Relaxed structures: Ia-3 Lu2O3(110) on Ama2 Sr2SnS4(100)

2 cells of Lu2O3(110) on 4 of Sr2SnS4(100), with [001] along [010]; the film is strained by +0.9% and +0.5% in the plane and −0.5% along its normal. The learned potential PET-MAD placed the film on the substrate, for up to three pairs of terminations. DFT then relaxed up to 6 Å on each side of the interface, with the rest of the substrate held and the rest of the film rigid, and the same atoms of each slab alone.

The interface (80 Lu, 120 O, 64 S, 16 Sn and 32 Sr atoms), relaxed in r2SCAN+rVV10:
312
Lattice="-8.4424 5.9473 0 -8.3791 -11.8945 0 0 0 51.2" pbc="T T F"
Sr -12.562 -0.159 6.782
Sr -8.373 5.789 6.782
S -6.984 -5.441 6.958
S -2.794 0.506 6.958
S -13.849 -5.722 7.072
S -9.659 0.226 7.072
S -10.405 -4.54 8.615
S -6.215 1.408 8.615
S -10.948 -7.749 8.849
Sn -12.79 -4.373 8.755
S -6.758 -1.802 8.849
Sn -8.6 1.574 8.755
S -8.164 -10.266 8.9
Sn -10.591 -10.081 8.876
S -3.974 -4.319 8.9
Sn -6.401 -4.133 8.876
S -13.185 -1.981 8.885
S -8.995 3.966 8.885
Sr -7.862 -7.415 9.027
Sr -3.673 -1.468 9.027
Sr -13.872 -7.792 9.282
Sr -9.682 -1.845 9.282
S -13.472 -5.301 10.889
S -7.188 -5.231 10.882
S -9.282 0.646 10.889
S -2.998 0.716 10.882
Sr -10.514 -5.875 11.318
Sr -6.324 0.072 11.318
Sr -8.367 -11.876 11.354
Sr -4.177 -5.928 11.354
S -8.885 -8.558 11.915
S -11.011 -2.611 11.915
S -4.696 -2.611 11.915
S -6.822 3.337 11.915
Sr -10.83 -9.82 13.865
Sn -14.372 -7.433 13.865
Sn -8.056 -7.433 13.865
S -12.021 -6.999 13.865
S -5.705 -6.999 13.865
S -15.458 -5.263 13.865
S -9.142 -5.263 13.865
Sr -12.956 -3.873 13.865
Sr -6.64 -3.873 13.865
Sn -10.182 -1.486 13.865
Sn -3.866 -1.486 13.865
S -7.832 -1.052 13.865
S -1.516 -1.052 13.865
S -11.269 0.684 13.865
S -4.953 0.684 13.865
Sr -8.767 2.074 13.865
S -8.885 -8.558 15.815
S -11.011 -2.611 15.815
S -4.696 -2.611 15.815
S -6.822 3.337 15.815
Sr -10.508 -5.951 16.363
Sr -4.192 -5.951 16.363
Sr -6.319 -0.004 16.363
Sr -0.003 -0.004 16.363
S -13.509 -5.3 16.912
S -7.193 -5.3 16.912
S -9.32 0.647 16.912
S -3.004 0.647 16.912
S -8.194 -10.38 18.862
Sn -10.603 -10.088 18.862
S -10.986 -7.729 18.862
Sr -14.043 -7.557 18.862
Sr -7.727 -7.557 18.862
S -10.32 -4.433 18.862
S -4.005 -4.433 18.862
Sn -12.729 -4.141 18.862
Sn -6.413 -4.141 18.862
S -13.112 -1.781 18.862
S -6.796 -1.781 18.862
Sr -9.854 -1.609 18.862
Sr -3.538 -1.609 18.862
S -6.131 1.514 18.862
Sn -8.54 1.806 18.862
S -8.923 4.166 18.862
S -13.511 -5.31 20.802
S -7.182 -5.343 20.79
S -9.381 0.6 20.782
S -2.986 0.639 20.803
Sr -12.619 -0.071 21.309
Sr -6.381 0.016 21.337
Sr -8.287 -11.692 21.512
Sr -10.399 -5.887 21.469
S -6.991 3.478 21.724
S -4.136 -2.814 21.844
S -8.743 -8.524 21.864
S -11.093 -2.503 21.86
Sr -9.467 2.477 23.141
S -7.845 -1.723 23.266
Sr -13.242 -3.817 23.442
Sr -6.442 -4.154 23.522
Sr -10.871 -9.85 23.637
S -12.174 -7.217 23.618
Sn -3.911 -1.399 23.829
S -5.041 0.721 23.775
Sn -6.166 4.284 23.846
Sn -7.985 -7.503 23.93
S -5.63 -7.02 23.868
Sn -10.128 -1.795 23.984
S -1.615 -0.782 24.05
S -8.997 -5.352 24.203
S -15.398 -5.457 24.379
S -10.19 0.37 25.033
S -7.359 2.745 25.245
S -11.253 -3.231 25.512
S -4.932 -2.748 25.463
S -8.958 -8.867 25.604
Sr -7.056 -0.142 25.642
Sr -11.221 -6.045 26.157
O -6.018 -0.316 27.689
Lu -7.708 -5.386 27.784
O -14.368 -3.241 27.784
O -3.396 2.087 27.75
Lu -7.745 3.615 27.77
O -14.042 -7.526 27.865
O -9.677 -6.403 27.919
O -5.714 -4.701 27.88
O -11.893 -0.824 27.901
Lu -14.511 -5.397 27.964
O -12.346 -5.126 28
Lu -10.344 0.551 27.965
Lu -10.132 -8.56 28.051
O -8.077 -3.405 28.074
Lu -12.293 -2.865 28.143
Lu -5.949 -2.583 28.06
O -9.593 2.564 28.066
O -8.121 5.599 28.105
Lu -3.858 0.039 28.232
O -3.989 -2.089 28.344
O -8.928 -0.352 29.217
Lu -4.819 3.071 29.302
O -8.834 -9.323 29.394
O -7.066 -6.461 29.445
Lu -4.795 -5.881 29.371
O -6.998 2.472 29.407
Lu -11.004 -5.647 29.628
O -10.698 -3.491 29.588
Lu -2.492 -2.646 29.635
O -2.251 -0.456 29.625
Lu -6.839 0.28 29.64
Lu -6.747 -8.643 29.674
O -11.255 -7.876 29.728
O -11.333 1.105 29.763
Lu -8.722 -11.433 29.945
Lu -8.794 -2.494 29.875
O -14.977 -4.87 29.965
O -13.141 -2.08 30.014
O -6.627 -1.874 29.974
O -4.736 0.872 29.951
Lu -9.822 0.497 31.243
Lu -9.767 -8.435 31.281
O -13.82 -8.021 31.277
O -12.309 -5.045 31.299
O -5.455 -5.03 31.302
O -3.89 -2.047 31.344
O -9.712 -6.185 31.381
O -9.699 2.728 31.435
Lu -7.552 -5.853 31.49
O -7.996 -3.733 31.539
Lu -11.762 -2.913 31.469
Lu -3.356 0.059 31.488
Lu -7.55 3.042 31.465
O -9.951 -1.648 31.616
O -7.682 0.783 31.608
O -7.992 5.165 31.562
O -9.918 -10.574 31.667
O -7.659 -8.114 31.653
Lu -14.271 -5.899 31.712
Lu -5.861 -2.9 31.712
O -10.94 -8.145 33.03
Lu -11.128 -5.872 33.027
Lu -2.718 -2.898 33.027
O -13.011 -1.929 32.95
O -10.972 0.776 33.03
O -4.6 1.044 32.95
O -15.341 -4.63 33.18
O -6.93 -1.656 33.18
Lu -4.665 -5.676 33.266
Lu -8.887 -2.699 33.266
Lu -0.476 0.275 33.266
Lu -4.696 3.245 33.266
O -10.84 -3.748 33.353
O -2.429 -0.775 33.353
Lu -6.614 -8.453 33.506
O -6.801 -6.178 33.504
Lu -6.645 0.468 33.506
O -6.833 2.742 33.504
O -13.177 -6.451 33.583
O -4.766 -3.477 33.583
Lu -11.903 -2.51 34.829
Lu -3.493 0.464 34.829
O -10.105 -6.185 34.908
O -7.828 -3.748 34.898
O -10.137 2.736 34.908
O -7.859 5.172 34.898
O -9.769 -10.579 34.988
O -9.801 -1.658 34.988
Lu -10.195 -8.459 35.066
O -8.043 -8.147 35.143
Lu -14.422 -5.485 35.069
Lu -6.011 -2.511 35.069
Lu -10.227 0.462 35.066
O -8.075 0.773 35.143
O -13.866 -3.361 35.237
O -12.325 -0.391 35.228
O -5.455 -0.387 35.237
O -3.914 2.583 35.228
Lu -7.97 -5.872 35.304
Lu -8.001 3.049 35.304
O -13.076 -6.325 36.548
O -4.665 -3.352 36.548
O -11.215 -3.476 36.637
Lu -9.026 -2.895 36.63
O -2.805 -0.502 36.637
Lu -0.615 0.079 36.63
O -6.447 -6.446 36.78
O -6.479 2.475 36.78
Lu -6.759 -8.648 36.868
Lu -10.983 -5.672 36.868
Lu -2.572 -2.698 36.868
Lu -6.791 0.273 36.868
O -15.515 -4.904 36.958
O -7.105 -1.93 36.958
Lu -12.937 -8.45 37.105
O -10.748 -7.866 37.1
Lu -4.527 -5.476 37.105
O -10.779 1.055 37.1
O -8.889 -5.022 37.189
O -8.921 3.899 37.189
Lu -13.993 -5.475 38.433
Lu -5.582 -2.502 38.433
O -9.638 -10.961 38.511
O -8.097 -7.988 38.5
O -9.669 -2.04 38.511
O -8.129 0.933 38.5
O -13.921 -3.204 38.595
O -5.511 -0.231 38.595
Lu -7.541 -5.863 38.668
Lu -11.77 -2.89 38.673
O -12.197 -0.768 38.749
Lu -3.359 0.084 38.673
O -3.786 2.206 38.749
Lu -7.573 3.058 38.668
O -14.137 -7.597 38.837
O -11.856 -5.162 38.828
O -5.727 -4.623 38.837
O -3.446 -2.188 38.828
Lu -10.06 -8.84 38.906
Lu -10.092 0.081 38.906
O -8.801 -4.902 40.148
O -8.833 4.019 40.148
O -15.141 -5.159 40.247
O -6.73 -2.185 40.247
Lu -6.899 -8.853 40.259
Lu -6.931 0.068 40.259
O -11.113 -7.604 40.409
O -11.145 1.317 40.409
Lu -4.654 -5.681 40.485
Lu -8.886 -2.692 40.467
Lu -0.476 0.282 40.467
Lu -4.686 3.24 40.485
O -6.623 -6.718 40.558
O -6.654 2.202 40.558
Lu -10.826 -5.464 40.699
O -11.034 -3.198 40.75
Lu -2.416 -2.49 40.699
O -2.623 -0.224 40.75
O -8.968 -9.411 40.828
O -8.999 -0.491 40.828
Lu -7.635 -5.505 42.083
O -14.271 -3.226 42.13
O -5.86 -0.253 42.13
Lu -7.667 3.416 42.083
O -13.985 -7.615 42.174
O -5.574 -4.641 42.174
O -12.051 -0.771 42.178
O -3.64 2.202 42.178
Lu -14.381 -5.496 42.33
Lu -5.971 -2.523 42.33
Lu -10.216 -8.454 42.425
O -12.215 -5.144 42.431
O -8.092 -3.349 42.411
O -3.804 -2.17 42.431
Lu -10.248 0.467 42.425
O -8.124 5.571 42.411
O -9.646 -6.315 42.478
O -9.678 2.606 42.478
Lu -12.094 -2.892 42.74
Lu -3.684 0.082 42.74
O -8.847 -9.349 43.784
O -6.96 -6.501 43.816
Lu -4.806 -5.962 43.829
O -8.879 -0.428 43.784
O -6.991 2.42 43.816
Lu -4.838 2.959 43.829
Lu -6.69 -8.66 44.001
Lu -10.935 -5.692 43.97
Lu -2.524 -2.718 43.97
Lu -6.722 0.261 44.001
Lu -8.642 -11.35 44.169
O -11.533 -7.68 44.181
O -10.495 -3.593 44.151
Lu -8.674 -2.429 44.169
O -2.084 -0.619 44.151
O -11.564 1.241 44.181
O -15.007 -4.938 44.321
O -6.596 -1.964 44.321
O -13.151 -2.046 44.407
O -4.741 0.928 44.407

The strained slab of Ia-3 Lu2O3(110) alone (80 Lu and 120 O atoms), relaxed in r2SCAN+rVV10:
200
Lattice="-8.4424 5.9473 0 -8.3791 -11.8945 0 0 0 30.24" pbc="T T F"
O -14.487 -3.315 6.83
O -6.076 -0.341 6.83
O -14.185 -7.654 6.934
Lu -7.787 -5.381 6.915
O -5.774 -4.68 6.934
O -11.918 -0.908 6.862
O -3.507 2.066 6.862
Lu -7.819 3.54 6.915
O -9.65 -6.447 7.05
O -9.681 2.474 7.05
Lu -10.325 -8.466 7.116
Lu -14.504 -5.483 7.109
Lu -6.093 -2.509 7.109
Lu -10.357 0.455 7.116
O -12.461 -5.121 7.232
O -8.17 -3.405 7.179
O -4.05 -2.147 7.232
O -8.202 5.516 7.179
Lu -12.402 -2.948 7.28
Lu -3.992 0.026 7.28
O -8.964 -9.325 8.39
Lu -4.875 -5.903 8.406
O -8.995 -0.404 8.39
Lu -4.907 3.018 8.406
O -7.085 -6.479 8.534
O -7.116 2.442 8.534
Lu -11.034 -5.656 8.647
Lu -2.624 -2.682 8.647
Lu -6.87 -8.677 8.716
O -10.76 -3.492 8.682
O -2.349 -0.519 8.682
Lu -6.902 0.243 8.716
O -11.359 -7.885 8.811
O -11.391 1.036 8.811
Lu -8.83 -11.453 8.995
Lu -8.861 -2.532 8.995
O -15.089 -4.893 9.054
O -13.227 -2.123 9.057
O -6.678 -1.919 9.054
O -4.816 0.851 9.057
Lu -9.848 -8.461 10.344
Lu -9.88 0.46 10.344
O -12.375 -5.076 10.383
O -5.499 -5.076 10.363
O -3.965 -2.102 10.383
O -5.53 3.845 10.363
O -9.767 -6.228 10.475
O -9.799 2.693 10.475
Lu -7.617 -5.901 10.57
O -8.052 -3.779 10.627
Lu -11.84 -2.958 10.555
Lu -3.429 0.016 10.555
Lu -7.649 3.02 10.57
O -8.083 5.142 10.627
O -9.996 -10.608 10.723
O -7.733 -8.166 10.713
O -10.028 -1.688 10.723
O -7.765 0.755 10.713
Lu -14.339 -5.924 10.789
Lu -5.929 -2.951 10.789
O -13.083 -1.968 12.026
O -4.672 1.006 12.026
O -11.012 -8.183 12.106
Lu -11.2 -5.91 12.103
Lu -2.789 -2.936 12.103
O -11.044 0.738 12.106
Lu -4.737 -5.715 12.342
O -15.413 -4.668 12.256
Lu -8.959 -2.737 12.341
O -7.002 -1.694 12.256
Lu -0.548 0.237 12.341
Lu -4.768 3.206 12.342
O -10.912 -3.786 12.429
O -2.501 -0.813 12.429
Lu -6.686 -8.491 12.582
O -6.873 -6.217 12.58
Lu -6.717 0.43 12.582
O -6.905 2.704 12.58
O -13.249 -6.489 12.659
O -4.838 -3.515 12.659
Lu -11.975 -2.548 13.905
Lu -3.565 0.426 13.905
O -10.177 -6.223 13.984
O -7.899 -3.787 13.974
O -10.209 2.698 13.984
O -7.931 5.134 13.974
O -9.841 -10.617 14.063
Lu -10.267 -8.497 14.141
Lu -14.494 -5.523 14.145
Lu -6.083 -2.549 14.145
O -9.873 -1.696 14.063
Lu -10.299 0.424 14.141
O -8.115 -8.186 14.219
O -8.147 0.735 14.219
O -13.938 -3.399 14.313
O -12.397 -0.429 14.304
O -5.527 -0.425 14.313
O -3.986 2.545 14.304
Lu -8.041 -5.91 14.38
Lu -8.073 3.011 14.38
O -13.148 -6.364 15.624
O -4.737 -3.39 15.624
O -11.287 -3.514 15.713
Lu -9.098 -2.933 15.706
O -2.877 -0.541 15.713
Lu -0.687 0.041 15.706
Lu -6.831 -8.686 15.944
O -6.519 -6.484 15.856
Lu -11.055 -5.71 15.944
Lu -2.644 -2.736 15.944
Lu -6.863 0.235 15.944
O -6.551 2.437 15.856
O -15.587 -4.942 16.034
O -7.177 -1.968 16.034
Lu -13.009 -8.488 16.181
O -10.82 -7.904 16.176
Lu -4.598 -5.514 16.181
O -10.851 1.017 16.176
O -8.961 -5.06 16.265
O -8.993 3.861 16.265
Lu -14.065 -5.513 17.508
Lu -5.654 -2.54 17.508
O -8.169 -8.026 17.576
O -9.741 -2.079 17.587
O -8.201 0.895 17.576
O -1.331 0.895 17.587
Lu -7.613 -5.901 17.744
O -13.993 -3.242 17.671
Lu -11.842 -2.928 17.749
O -5.583 -0.269 17.671
Lu -3.431 0.046 17.749
Lu -7.645 3.02 17.744
O -12.269 -0.806 17.824
O -3.858 2.168 17.824
O -14.209 -7.635 17.913
O -11.928 -5.2 17.904
O -5.799 -4.661 17.913
O -3.517 -2.227 17.904
Lu -10.132 -8.878 17.982
Lu -10.164 0.043 17.982
O -8.873 -4.94 19.224
O -8.905 3.981 19.224
Lu -6.971 -8.891 19.335
O -15.213 -5.197 19.323
O -6.802 -2.223 19.323
Lu -7.003 0.03 19.335
O -11.185 -7.642 19.485
Lu -8.958 -2.73 19.543
Lu -0.547 0.244 19.543
O -11.217 1.279 19.485
O -6.695 -6.757 19.634
Lu -4.726 -5.719 19.561
O -6.726 2.164 19.634
Lu -4.758 3.202 19.561
Lu -10.898 -5.502 19.774
O -11.106 -3.236 19.826
Lu -2.487 -2.528 19.774
O -2.695 -0.262 19.826
O -9.04 -9.45 19.904
O -9.071 -0.529 19.904
O -14.057 -7.653 21.25
Lu -7.707 -5.543 21.159
O -5.646 -4.679 21.25
O -14.343 -3.264 21.205
O -5.932 -0.291 21.205
Lu -7.739 3.378 21.159
O -12.123 -0.809 21.254
O -3.712 2.164 21.254
Lu -14.453 -5.534 21.406
Lu -6.042 -2.561 21.406
Lu -10.288 -8.492 21.501
O -12.287 -5.182 21.507
O -8.164 -3.387 21.487
O -3.876 -2.208 21.507
Lu -10.32 0.429 21.501
O -8.196 5.533 21.487
O -9.718 -6.353 21.554
O -9.75 2.568 21.554
Lu -12.166 -2.93 21.816
Lu -3.756 0.044 21.816
O -8.919 -9.387 22.859
O -7.032 -6.539 22.892
Lu -4.878 -6 22.905
O -8.95 -0.467 22.859
O -7.063 2.382 22.892
Lu -4.91 2.921 22.905
Lu -11.007 -5.73 23.046
Lu -2.596 -2.756 23.046
Lu -6.762 -8.698 23.077
Lu -6.794 0.223 23.077
Lu -8.714 -11.388 23.245
O -10.567 -3.631 23.226
Lu -8.746 -2.468 23.245
O -2.156 -0.657 23.226
O -11.604 -7.718 23.257
O -11.636 1.203 23.257
O -15.079 -4.976 23.396
O -6.668 -2.002 23.396
O -13.223 -2.084 23.483
O -4.813 0.89 23.483

The interface (80 Lu, 120 O, 64 S, 16 Sn and 32 Sr atoms), relaxed in r2SCAN+rVV10:
312
Lattice="-8.4424 5.9473 0 -8.3791 -11.8945 0 0 0 51.2" pbc="T T F"
Sr -12.562 -0.159 6.755
Sr -8.373 5.789 6.755
S -6.984 -5.441 6.931
S -2.794 0.506 6.931
S -13.849 -5.722 7.045
S -9.659 0.226 7.045
S -10.405 -4.54 8.589
S -6.215 1.408 8.589
Sn -12.79 -4.373 8.728
Sn -8.6 1.574 8.728
Sn -10.591 -10.081 8.849
S -10.948 -7.749 8.822
Sn -6.401 -4.133 8.849
S -6.758 -1.802 8.822
S -8.164 -10.266 8.873
S -3.974 -4.319 8.873
S -13.185 -1.981 8.858
S -8.995 3.966 8.858
Sr -7.862 -7.415 9
Sr -3.673 -1.468 9
Sr -13.872 -7.792 9.255
Sr -9.682 -1.845 9.255
S -13.472 -5.301 10.862
S -7.188 -5.231 10.855
S -9.282 0.646 10.862
S -2.998 0.716 10.855
Sr -8.367 -11.876 11.327
Sr -10.514 -5.875 11.291
Sr -4.177 -5.928 11.327
Sr -6.324 0.072 11.291
S -8.885 -8.558 11.888
S -11.011 -2.611 11.888
S -4.696 -2.611 11.888
S -6.822 3.337 11.888
Sr -10.83 -9.82 13.838
Sn -14.372 -7.433 13.838
Sn -8.056 -7.433 13.838
S -12.021 -6.999 13.838
S -5.705 -6.999 13.838
S -15.458 -5.263 13.838
S -9.142 -5.263 13.838
Sr -12.956 -3.873 13.838
Sr -6.64 -3.873 13.838
Sn -10.182 -1.486 13.838
Sn -3.866 -1.486 13.838
S -7.832 -1.052 13.838
S -1.516 -1.052 13.838
S -11.269 0.684 13.838
S -4.953 0.684 13.838
Sr -8.767 2.074 13.838
S -8.885 -8.558 15.788
S -11.011 -2.611 15.788
S -4.696 -2.611 15.788
S -6.822 3.337 15.788
Sr -10.508 -5.951 16.337
Sr -4.192 -5.951 16.337
Sr -6.319 -0.004 16.337
Sr -0.003 -0.004 16.337
S -13.509 -5.3 16.885
S -7.193 -5.3 16.885
S -9.32 0.647 16.885
S -3.004 0.647 16.885
S -8.194 -10.38 18.835
Sn -10.603 -10.088 18.835
S -10.986 -7.729 18.835
Sr -14.043 -7.557 18.835
Sr -7.727 -7.557 18.835
S -10.32 -4.433 18.835
S -4.005 -4.433 18.835
Sn -12.729 -4.141 18.835
Sn -6.413 -4.141 18.835
S -13.112 -1.781 18.835
S -6.796 -1.781 18.835
Sr -9.854 -1.609 18.835
Sr -3.538 -1.609 18.835
S -6.131 1.514 18.835
Sn -8.54 1.806 18.835
S -8.923 4.166 18.835
S -13.549 -5.304 20.79
S -7.201 -5.314 20.771
S -9.32 0.6 20.755
S -2.987 0.607 20.759
Sr -8.432 5.939 21.289
Sr -10.467 -5.881 21.384
Sr -12.517 0.048 21.44
Sr -6.275 -0.03 21.378
S -8.539 -8.684 21.781
S -11.034 -2.61 21.814
S -4.526 -2.621 21.767
S -6.892 3.529 21.828
S -11.998 -7.578 23.318
Sr -9.082 2.099 23.337
Sr -13.356 -3.609 23.43
Sr -10.653 -10.062 23.54
Sr -6.688 -3.915 23.469
Sn -8.019 -7.438 23.796
Sn -3.811 -1.534 23.808
S -7.937 -1.205 23.781
S -5.731 -6.809 23.933
Sn -10.306 -1.671 23.947
S -1.458 -1.066 23.862
S -4.846 0.625 23.874
Sn -14.297 -7.712 23.958
S -9.163 -5.333 24.002
S -11.273 0.491 24.149
S -14.417 -5.657 25.21
S -7.101 2.644 25.342
S -8.929 -8.825 25.483
S -11.289 -3.197 25.517
S -4.87 -2.858 25.485
Sr -11.173 -6.401 25.897
Sr -6.471 -0.077 26.198
O -11.595 -9.093 27.684
O -9.823 -6.287 27.773
O -11.709 -0.255 27.784
Lu -7.693 -5.808 27.941
O -4.893 -0.513 27.923
O -9.798 2.583 27.876
Lu -7.729 3.072 27.923
Lu -14.045 -5.544 28.13
O -13.307 -3.602 28.072
Lu -9.785 0.414 28.131
Lu -9.543 -8.582 28.171
O -14.297 -7.692 28.161
O -5.895 -4.691 28.159
Lu -5.302 -2.651 28.176
Lu -11.581 -2.318 28.21
O -7.482 0.988 28.173
O -9.413 -1.693 28.3
Lu -3.158 0.729 28.326
O -9.435 -10.671 28.386
O -7.512 -7.746 28.472
Lu -12.672 -8.296 29.432
Lu -4.278 -5.41 29.478
O -12.605 -6.065 29.63
O -6.697 -1.951 29.581
O -15.224 -4.904 29.677
O -8.342 -4.922 29.675
Lu -14.555 -2.785 29.741
O -8.351 4.015 29.71
Lu -10.434 -5.722 29.81
O -4.122 -3.133 29.762
Lu -1.974 -2.768 29.826
Lu -6.176 0.174 29.75
O -10.791 -3.596 29.894
O -12.774 -1.56 29.95
O -2.437 -0.643 29.919
O -4.369 1.441 29.922
O -10.507 -7.969 29.987
Lu -8.745 -2.749 29.999
O -10.557 0.922 30.012
Lu -0.362 0.184 30.076
O -7.431 1.164 31.231
O -7.402 -7.76 31.305
O -13.772 -8.018 31.355
Lu -13.977 -5.768 31.384
O -5.393 -5.048 31.375
Lu -5.58 -2.81 31.401
O -9.764 -10.463 31.549
O -9.762 -1.542 31.529
Lu -7.517 -5.574 31.62
Lu -11.729 -2.585 31.597
Lu -3.331 0.391 31.624
Lu -7.528 3.365 31.624
O -13.683 -3.631 31.678
O -5.298 -0.643 31.663
Lu -9.459 -8.325 31.849
O -9.659 -6.074 31.845
O -16.005 -6.34 31.946
O -7.607 -3.354 31.909
Lu -9.493 0.585 31.855
O -9.656 2.833 31.87
Lu -6.317 -8.335 33.165
O -12.949 -6.081 33.244
O -10.667 -3.629 33.233
O -4.538 -3.107 33.244
O -2.256 -0.656 33.233
Lu -6.348 0.586 33.165
O -12.645 -1.556 33.328
O -4.234 1.418 33.328
Lu -8.822 -11.311 33.401
Lu -13.041 -8.345 33.406
Lu -4.63 -5.371 33.406
Lu -8.854 -2.39 33.401
O -10.9 -8.032 33.481
O -10.931 0.888 33.481
O -8.266 -9.185 33.57
O -6.741 -6.218 33.561
Lu -10.809 -5.765 33.639
Lu -2.398 -2.791 33.639
O -8.297 -0.264 33.57
O -6.773 2.703 33.561
O -15.94 -6.216 34.887
O -7.53 -3.243 34.887
O -14.079 -3.385 34.967
Lu -11.876 -2.797 34.964
O -5.668 -0.412 34.967
Lu -3.465 0.176 34.964
O -9.288 -6.346 35.117
O -9.319 2.575 35.117
Lu -9.611 -8.539 35.203
Lu -13.836 -5.566 35.203
Lu -5.426 -2.592 35.203
Lu -9.642 0.381 35.203
O -9.941 -10.732 35.29
O -9.973 -1.811 35.29
O -13.59 -7.747 35.441
Lu -7.384 -5.363 35.443
O -5.179 -4.773 35.441
Lu -7.416 3.558 35.443
O -11.731 -4.921 35.52
O -3.32 -1.947 35.52
Lu -8.417 -11.316 36.766
O -10.956 -7.895 36.835
Lu -8.449 -2.395 36.766
O -12.515 -1.939 36.846
O -10.988 1.026 36.835
O -4.104 1.034 36.846
O -8.323 -9.049 36.925
O -8.355 -0.128 36.925
Lu -6.184 -8.737 37.003
Lu -10.402 -5.769 37.006
Lu -1.991 -2.795 37.006
Lu -6.216 0.184 37.003
O -6.615 -6.606 37.08
O -6.646 2.315 37.08
Lu -4.497 -5.77 37.241
O -14.723 -5.053 37.165
O -8.59 -4.529 37.174
O -6.312 -2.079 37.165
Lu -4.528 3.151 37.241
O -8.621 4.391 37.174
O -11.647 -4.784 38.485
O -3.236 -1.81 38.485
O -9.559 -10.994 38.575
Lu -9.749 -8.736 38.567
O -9.591 -2.073 38.575
Lu -9.78 0.185 38.567
O -13.96 -7.503 38.717
O -5.55 -4.53 38.717
Lu -7.518 -5.565 38.806
Lu -11.736 -2.593 38.805
Lu -3.326 0.381 38.805
Lu -7.55 3.356 38.806
O -9.487 -6.602 38.895
O -9.519 2.319 38.895
Lu -13.694 -5.369 39.042
O -13.881 -3.11 39.037
Lu -5.284 -2.395 39.042
O -5.471 -0.137 39.037
O -11.798 -9.324 39.126
O -11.829 -0.403 39.126
O -6.434 -6.623 40.436
Lu -10.554 -5.35 40.392
Lu -2.144 -2.377 40.392
O -6.466 2.298 40.436
O -8.704 -9.041 40.451
O -8.416 -4.518 40.54
O -8.736 -0.12 40.451
O -8.447 4.403 40.54
Lu -8.826 -11.316 40.607
Lu -13.031 -8.328 40.624
Lu -4.62 -5.354 40.624
Lu -8.858 -2.395 40.607
O -15.116 -5.062 40.696
O -6.705 -2.088 40.696
Lu -6.581 -8.761 40.831
O -12.51 -6.203 40.789
O -10.987 -3.221 40.818
O -4.099 -3.23 40.789
O -2.576 -0.248 40.818
Lu -6.613 0.16 40.831
O -11.655 -9.163 42.129
O -9.805 -6.375 42.139
O -11.686 -0.242 42.129
O -9.837 2.546 42.139
Lu -7.612 -5.76 42.194
Lu -7.644 3.161 42.194
O -13.516 -3.392 42.383
O -5.106 -0.418 42.383
Lu -9.567 -8.547 42.493
O -14.115 -7.798 42.511
O -5.705 -4.824 42.511
Lu -9.598 0.374 42.493
Lu -13.856 -5.624 42.57
Lu -5.446 -2.651 42.57
O -9.327 -10.753 42.663
O -9.358 -1.832 42.663
O -7.468 -7.887 42.8
Lu -11.595 -2.409 42.818
Lu -3.184 0.564 42.818
O -7.5 1.034 42.8
Lu -12.471 -8.338 43.944
Lu -4.06 -5.365 43.944
O -12.421 -6.161 43.99
O -8.264 -4.907 44.038
O -4.011 -3.188 43.99
O -8.295 4.014 44.038
Lu -10.363 -5.79 44.117
Lu -14.564 -2.801 44.102
Lu -6.153 0.173 44.102
Lu -10.394 3.131 44.117
O -15.212 -4.821 44.209
O -6.802 -1.848 44.209
O -10.688 -3.624 44.301
Lu -8.668 -2.921 44.311
O -2.277 -0.651 44.301
Lu -0.257 0.053 44.311
O -10.376 -7.987 44.395
O -12.989 -1.457 44.38
O -10.408 0.934 44.395
O -4.579 1.516 44.38
